Relaxed surfaces of AgRhDy2 (Fm-3m)

Miller indices refer to the conventional cell with roughly a = 7.0 Å. A slab's termination, or an adsorbate's site, needn't be the most stable one. Unless it was free, the lattice is the bulk crystal's, which may come from another functional.

A (110) slab (6 Ag, 12 Dy and 6 Rh atoms), relaxed in r2SCAN:
24
Lattice="4.9433 0 0 0 6.9909 0 0 0 27.6983" pbc="T T F"
Dy 2.472 1.788 7.633
Dy 2.472 5.203 7.633
Ag 0 0 7.722
Rh 0 3.495 8.061
Rh 2.472 0 9.901
Ag 2.472 3.495 10.079
Dy 0 1.734 10.154
Dy 0 5.257 10.154
Dy 2.472 1.743 12.589
Dy 2.472 5.248 12.589
Ag 0 0 12.689
Rh 0 3.495 12.691
Rh 2.472 0 15.008
Ag 2.472 3.495 15.009
Dy 0 1.752 15.109
Dy 0 5.239 15.109
Dy 2.472 1.762 17.544
Dy 2.472 5.229 17.544
Ag 0 0 17.62
Rh 0 3.495 17.797
Rh 2.472 0 19.638
Ag 2.472 3.495 19.977
Dy 0 1.707 20.065
Dy 0 5.284 20.065

A (111) slab (8 Ag, 16 Dy and 8 Rh atoms), relaxed in r2SCAN:
32
Lattice="4.9433 0 0 0 8.5621 0 0 0 31.4848" pbc="T T F"
Ag 0 0.034 7.829
Dy 2.472 6.979 8.634
Dy 0 2.978 8.705
Rh 2.472 1.492 9.845
Rh 0 5.678 9.862
Dy 0 0.008 10.66
Dy 2.472 4.272 10.745
Ag 2.472 7.143 11.599
Ag 0 2.839 11.658
Dy 2.472 1.419 12.697
Dy 0 5.725 12.737
Rh 0 0.009 13.736
Rh 2.472 4.29 13.75
Dy 0 2.851 14.733
Dy 2.472 7.143 14.721
Ag 2.472 1.43 15.729
Ag 0 5.706 15.755
Dy 2.472 4.284 16.752
Dy 0 8.554 16.763
Rh 0 2.845 17.735
Rh 2.472 7.126 17.749
Dy 2.472 1.41 18.748
Dy 0 5.716 18.788
Ag 2.472 4.296 19.827
Ag 0 8.554 19.886
Dy 0 2.863 20.74
Dy 2.472 7.127 20.825
Rh 2.472 1.457 21.623
Rh 0 5.643 21.64
Dy 2.472 4.157 22.78
Dy 0 0.156 22.85
Ag 2.472 7.101 23.656

A (331) slab (14 Ag, 28 Dy and 14 Rh atoms), relaxed in r2SCAN with the first 22 atoms held:
56
Lattice="9.8866 0 0 2.4717 10.7737 0 0 0 26.5668" pbc="T T F"
Dy 2.472 6.237 11.279
Dy 7.415 6.237 11.279
Rh 4.943 4.536 11.68
Rh 9.887 4.536 11.68
Dy 2.472 2.835 12.081
Dy 7.415 2.835 12.081
Ag 4.943 1.134 12.481
Ag 9.887 1.134 12.481
Dy 4.943 10.207 12.882
Dy 9.887 10.207 12.882
Rh 2.472 8.506 13.283
Rh 7.415 8.506 13.283
Dy 4.943 6.804 13.684
Dy 9.887 6.804 13.684
Ag 2.472 5.103 14.085
Ag 7.415 5.103 14.085
Dy 4.943 3.402 14.486
Dy 9.887 3.402 14.486
Rh 2.472 1.701 14.887
Rh 7.415 1.701 14.887
Dy 0 0 15.288
Dy 4.943 0 15.288
Ag 2.472 10.426 7.705
Dy 5.205 9.367 8.234
Dy 9.624 9.369 8.232
Dy 4.918 5.817 8.788
Dy 9.911 5.823 8.783
Rh 2.473 7.552 8.872
Rh 7.415 7.572 8.857
Ag 2.474 3.972 9.323
Ag 7.411 4.011 9.327
Dy 4.949 2.129 9.603
Dy 9.877 2.162 9.56
Rh 2.519 0.53 10.284
Rh 7.371 0.534 10.277
Dy 2.473 9.656 10.531
Dy 7.416 9.63 10.674
Ag 4.926 7.915 10.813
Ag 9.906 7.922 10.808
Ag 4.961 9.096 15.754
Ag 9.868 9.089 15.759
Dy 2.471 7.381 15.893
Dy 7.414 7.355 16.035
Rh 4.896 5.707 16.283
Rh 9.93 5.704 16.29
Dy 2.466 4.108 16.963
Dy 7.425 4.076 17.007
Ag 9.89 2.226 17.24
Ag 4.94 2.265 17.243
Rh 2.472 9.439 17.71
Rh 7.414 9.459 17.695
Dy 2.497 0.42 17.778
Dy 7.39 0.414 17.783
Dy 4.681 7.644 18.333
Dy 10.149 7.642 18.335
Ag 7.415 6.585 18.862

A (211) slab (8 Ag, 16 Dy and 8 Rh atoms), relaxed in r2SCAN:
32
Lattice="4.9433 0 0 0 12.1086 0 0 0 25.3291" pbc="T T F"
Ag 2.472 11.95 7.639
Dy 2.472 2.955 7.724
Dy 2.472 8.772 7.72
Rh 2.472 5.879 8.171
Dy 0 11.169 9
Dy 0 5.124 9.058
Ag 0 8.171 9.147
Rh 0 2.139 9.248
Rh 2.472 9.988 10.372
Dy 2.472 0.971 10.489
Ag 2.472 3.953 10.476
Dy 2.472 7.007 10.639
Dy 0 3.05 11.923
Dy 0 9.09 11.933
Ag 0 12.083 11.854
Rh 0 6.081 12.023
Rh 2.472 1.991 13.306
Dy 2.472 5.022 13.406
Dy 2.472 11.091 13.396
Ag 2.472 8.098 13.475
Dy 0 1.066 14.69
Dy 0 7.102 14.84
Ag 0 4.119 14.853
Rh 0 10.193 14.957
Rh 2.472 5.933 16.082
Ag 2.472 12.01 16.182
Dy 2.472 2.948 16.271
Dy 2.472 9.012 16.329
Rh 0 2.194 17.158
Dy 0 5.117 17.605
Dy 0 11.409 17.609
Ag 0 8.231 17.69
